Relaxed surfaces of Zn3InGaO6 (R3m)

Miller indices refer to the conventional cell with roughly a = 3.3 Å, c = 42.1 Å. A slab's termination, or an adsorbate's site, needn't be the most stable one. Unless it was free, the lattice is the bulk crystal's, which may come from another functional.

A (11-20) slab (5 Ga, 5 In, 30 O and 15 Zn atoms), relaxed in r2SCAN:
55
Lattice="5.695 0 0 1.8983 13.7976 0 0 0 20.916" pbc="T T F"
O 3.715 0.774 7.05
O 3.636 4.423 7.071
O 5.751 2.785 7.189
O 3.982 9.716 7.178
O 1.723 11.867 7.16
Ga 3.906 2.607 7.265
Zn 5.511 4.984 7.322
O 5.717 6.893 7.26
In 5.706 10.785 7.308
Zn 7.292 13.759 7.39
Zn 4.137 7.847 7.494
Zn 2.86 5.122 8.747
In 2.857 10.8 8.746
Zn 2.81 0.129 8.756
O 0.886 0.592 8.758
Ga 0.947 2.621 8.788
O 2.917 7.126 8.81
Zn 6.71 7.635 8.772
O 6.702 9.647 8.812
O 4.722 11.929 8.813
O 2.83 2.52 8.875
O 0.985 4.591 8.89
Zn 5.681 0.029 10.458
O 3.783 0.572 10.458
O 5.707 2.52 10.458
Ga 3.815 2.59 10.458
O 3.815 4.572 10.458
Zn 5.69 5.212 10.458
O 5.735 7.187 10.458
Zn 3.841 7.752 10.458
O 3.822 9.734 10.458
In 5.71 10.783 10.458
O 1.899 11.842 10.458
O 2.83 2.52 12.041
O 0.985 4.591 12.026
Ga 0.947 2.621 12.128
O 2.917 7.126 12.106
Zn 6.71 7.635 12.144
O 6.702 9.647 12.104
O 4.722 11.929 12.103
Zn 2.81 0.129 12.16
O 0.886 0.592 12.158
Zn 2.86 5.122 12.169
In 2.857 10.8 12.17
Zn 4.137 7.847 13.422
Zn 7.292 13.759 13.526
Zn 5.511 4.984 13.594
In 5.706 10.785 13.608
Ga 3.906 2.607 13.651
O 5.751 2.785 13.727
O 5.717 6.893 13.656
O 3.982 9.716 13.738
O 3.636 4.423 13.845
O 1.723 11.867 13.756
O 3.715 0.774 13.866

A (11-20) slab with H added as an adsorbate (5 Ga, 1 H, 5 In, 30 O and 15 Zn atoms, net moment 1 μB), relaxed in r2SCAN with the first 33 atoms held:
56
Lattice="5.695 0 0 1.8983 13.7976 0 0 0 20.916" pbc="T T F"
O 3.715 0.774 5.8
O 3.636 4.423 5.821
O 5.751 2.785 5.939
O 3.982 9.716 5.928
O 1.723 11.867 5.91
Ga 3.906 2.607 6.015
O 5.717 6.893 6.01
Zn 5.511 4.984 6.072
In 5.706 10.785 6.058
Zn 7.292 13.759 6.14
Zn 4.137 7.847 6.244
Zn 2.81 0.129 7.506
O 0.886 0.592 7.508
Ga 0.947 2.621 7.538
Zn 2.86 5.122 7.497
Zn 6.71 7.635 7.522
In 2.857 10.8 7.496
O 2.83 2.52 7.625
O 0.985 4.591 7.64
O 2.917 7.126 7.56
O 6.702 9.647 7.562
O 4.722 11.929 7.563
Zn 5.681 0.029 9.208
O 3.783 0.572 9.208
O 5.707 2.52 9.208
Ga 3.815 2.59 9.208
O 3.815 4.572 9.208
Zn 5.69 5.212 9.208
O 5.735 7.187 9.208
Zn 3.841 7.752 9.208
O 3.822 9.734 9.208
In 5.71 10.783 9.208
O 1.899 11.842 9.208
O 0.972 0.567 10.798
O 2.836 2.617 10.791
O 2.866 7.078 10.823
Zn 2.854 0.039 10.916
Ga 0.955 2.57 10.867
O 0.908 4.546 10.875
Zn 2.818 5.077 10.91
Zn 6.7 7.746 10.881
O 6.671 9.735 10.915
In 2.864 10.823 10.866
O 4.79 11.873 10.899
Zn 4.012 7.924 12.148
Zn 5.425 5.202 12.274
Zn 5.508 0.31 12.352
Ga 3.892 2.581 12.399
O 5.653 7.058 12.381
O 5.75 2.398 12.477
O 3.733 9.738 12.468
O 1.937 12.132 12.524
O 3.63 0.757 12.615
O 3.727 4.403 12.594
In 5.632 10.731 12.556
H 2.418 11.823 13.305

A (11-20) slab with H added as an adsorbate (5 Ga, 1 H, 5 In, 30 O and 15 Zn atoms), relaxed in r2SCAN with the first 33 atoms held:
56
Lattice="5.695 0 0 1.8983 13.7976 0 0 0 20.916" pbc="T T F"
O 3.715 0.774 5.8
O 3.636 4.423 5.821
O 5.751 2.785 5.939
O 3.982 9.716 5.928
O 1.723 11.867 5.91
Ga 3.906 2.607 6.015
O 5.717 6.893 6.01
Zn 5.511 4.984 6.072
In 5.706 10.785 6.058
Zn 7.292 13.759 6.14
Zn 4.137 7.847 6.244
Zn 2.81 0.129 7.506
O 0.886 0.592 7.508
Ga 0.947 2.621 7.538
Zn 2.86 5.122 7.497
Zn 6.71 7.635 7.522
In 2.857 10.8 7.496
O 2.83 2.52 7.625
O 0.985 4.591 7.64
O 2.917 7.126 7.56
O 6.702 9.647 7.562
O 4.722 11.929 7.563
Zn 5.681 0.029 9.208
O 3.783 0.572 9.208
O 5.707 2.52 9.208
Ga 3.815 2.59 9.208
O 3.815 4.572 9.208
Zn 5.69 5.212 9.208
O 5.735 7.187 9.208
Zn 3.841 7.752 9.208
O 3.822 9.734 9.208
In 5.71 10.783 9.208
O 1.899 11.842 9.208
O 1.01 4.575 10.744
O 2.858 2.598 10.835
Zn 2.832 5.169 10.789
Zn 2.802 0.055 10.883
Ga 0.941 2.618 10.869
O 2.903 7.114 10.877
Zn 6.687 7.66 10.891
O 6.675 9.633 10.87
In 2.855 10.757 10.922
O 4.728 11.899 10.877
O 0.896 0.655 10.958
Zn 4.124 7.852 12.193
Zn 5.609 4.975 12.342
Zn 7.318 13.648 12.262
Ga 3.861 2.495 12.424
O 5.636 2.981 12.445
O 5.683 6.831 12.422
In 5.702 10.76 12.417
O 3.952 9.686 12.51
O 1.771 11.808 12.528
O 3.739 0.692 12.615
O 3.416 4.372 12.758
H 2.948 4.712 13.53

A (11-20) slab (5 Ga, 5 In, 30 O and 15 Zn atoms), relaxed in r2SCAN with the first 33 atoms held:
55
Lattice="5.695 0 0 1.8983 13.7976 0 0 0 20.916" pbc="T T F"
O 3.715 0.774 5.8
O 3.636 4.423 5.821
O 5.751 2.785 5.939
O 3.982 9.716 5.928
O 1.723 11.867 5.91
Ga 3.906 2.607 6.015
O 5.717 6.893 6.01
Zn 5.511 4.984 6.072
In 5.706 10.785 6.058
Zn 7.292 13.759 6.14
Zn 4.137 7.847 6.244
Zn 2.81 0.129 7.506
O 0.886 0.592 7.508
Ga 0.947 2.621 7.538
Zn 2.86 5.122 7.497
Zn 6.71 7.635 7.522
In 2.857 10.8 7.496
O 2.83 2.52 7.625
O 0.985 4.591 7.64
O 2.917 7.126 7.56
O 6.702 9.647 7.562
O 4.722 11.929 7.563
Zn 5.681 0.029 9.208
O 3.783 0.572 9.208
O 5.707 2.52 9.208
Ga 3.815 2.59 9.208
O 3.815 4.572 9.208
Zn 5.69 5.212 9.208
O 5.735 7.187 9.208
Zn 3.841 7.752 9.208
O 3.822 9.734 9.208
In 5.71 10.783 9.208
O 1.899 11.842 9.208
O 0.933 0.546 10.834
O 2.826 2.586 10.791
O 4.738 11.927 10.818
Zn 2.834 0.101 10.904
Ga 0.94 2.56 10.886
O 0.924 4.553 10.865
Zn 2.829 5.08 10.922
O 2.916 7.103 10.865
Zn 6.728 7.703 10.873
O 6.719 9.692 10.881
In 2.855 10.879 10.931
Zn 4.102 7.961 12.137
Zn 5.441 0.137 12.33
Zn 5.439 5.169 12.288
Ga 3.903 2.563 12.401
O 5.704 7.031 12.395
In 5.725 10.87 12.371
O 5.744 2.42 12.484
O 3.983 9.809 12.507
O 1.72 11.986 12.487
O 3.618 0.743 12.623
O 3.724 4.394 12.587

A (11-20) slab (5 Ga, 5 In, 30 O and 15 Zn atoms), relaxed in HSE06+D4 with the first 33 atoms held:
55
Lattice="5.695 0 0 1.8983 13.7976 0 0 0 20.916" pbc="T T F"
O 3.715 0.774 5.8
O 3.636 4.423 5.821
O 5.751 2.785 5.939
O 3.982 9.716 5.928
O 1.723 11.867 5.91
Ga 3.906 2.607 6.015
O 5.717 6.893 6.01
Zn 5.511 4.984 6.072
In 5.706 10.785 6.058
Zn 7.292 13.759 6.14
Zn 4.137 7.847 6.244
Zn 2.81 0.129 7.506
O 0.886 0.592 7.508
Ga 0.947 2.621 7.538
Zn 2.86 5.122 7.497
Zn 6.71 7.635 7.522
In 2.857 10.8 7.496
O 2.83 2.52 7.625
O 0.985 4.591 7.64
O 2.917 7.126 7.56
O 6.702 9.647 7.562
O 4.722 11.929 7.563
Zn 5.681 0.029 9.208
O 3.783 0.572 9.208
O 5.707 2.52 9.208
Ga 3.815 2.59 9.208
O 3.815 4.572 9.208
Zn 5.69 5.212 9.208
O 5.735 7.187 9.208
Zn 3.841 7.752 9.208
O 3.822 9.734 9.208
In 5.71 10.783 9.208
O 1.899 11.842 9.208
O 2.828 2.52 10.78
O 0.984 4.586 10.769
O 6.705 9.657 10.836
O 4.718 11.924 10.833
Zn 2.803 0.127 10.897
O 0.886 0.595 10.9
Ga 0.95 2.621 10.865
Zn 2.854 5.122 10.907
O 2.918 7.127 10.852
Zn 6.714 7.64 10.885
In 2.857 10.801 10.901
Zn 4.127 7.849 12.175
Zn 5.517 4.984 12.337
In 5.707 10.79 12.321
Zn 7.304 13.758 12.274
Ga 3.912 2.605 12.375
O 5.711 6.897 12.389
O 5.752 2.781 12.457
O 3.993 9.729 12.46
O 1.715 11.859 12.478
O 3.723 0.776 12.591
O 3.643 4.415 12.573

A (11-20) slab with H added as an adsorbate (5 Ga, 1 H, 5 In, 30 O and 15 Zn atoms, net moment 1 μB), relaxed in HSE06+D4 with the first 33 atoms held:
56
Lattice="5.695 0 0 1.8983 13.7976 0 0 0 20.916" pbc="T T F"
O 3.715 0.774 5.8
O 3.636 4.423 5.821
O 5.751 2.785 5.939
O 3.982 9.716 5.928
O 1.723 11.867 5.91
Ga 3.906 2.607 6.015
O 5.717 6.893 6.01
Zn 5.511 4.984 6.072
In 5.706 10.785 6.058
Zn 7.292 13.759 6.14
Zn 4.137 7.847 6.244
Zn 2.81 0.129 7.506
O 0.886 0.592 7.508
Ga 0.947 2.621 7.538
Zn 2.86 5.122 7.497
Zn 6.71 7.635 7.522
In 2.857 10.8 7.496
O 2.83 2.52 7.625
O 0.985 4.591 7.64
O 2.917 7.126 7.56
O 6.702 9.647 7.562
O 4.722 11.929 7.563
Zn 5.681 0.029 9.208
O 3.783 0.572 9.208
O 5.707 2.52 9.208
Ga 3.815 2.59 9.208
O 3.815 4.572 9.208
Zn 5.69 5.212 9.208
O 5.735 7.187 9.208
Zn 3.841 7.752 9.208
O 3.822 9.734 9.208
In 5.71 10.783 9.208
O 1.899 11.842 9.208
O 0.972 0.574 10.789
O 2.834 2.617 10.779
O 2.866 7.079 10.82
In 2.864 10.823 10.845
Zn 2.847 0.037 10.902
Ga 0.958 2.571 10.854
O 0.909 4.542 10.867
Zn 2.814 5.078 10.898
Zn 6.703 7.75 10.872
O 6.673 9.743 10.894
O 4.783 11.869 10.872
Zn 4.002 7.92 12.152
Zn 5.517 0.311 12.345
Zn 5.439 5.198 12.274
Ga 3.898 2.581 12.373
O 5.649 7.057 12.365
O 3.745 9.746 12.433
O 5.75 2.401 12.456
In 5.628 10.738 12.518
O 1.942 12.128 12.498
O 3.638 0.762 12.59
O 3.736 4.398 12.571
H 2.403 11.803 13.279
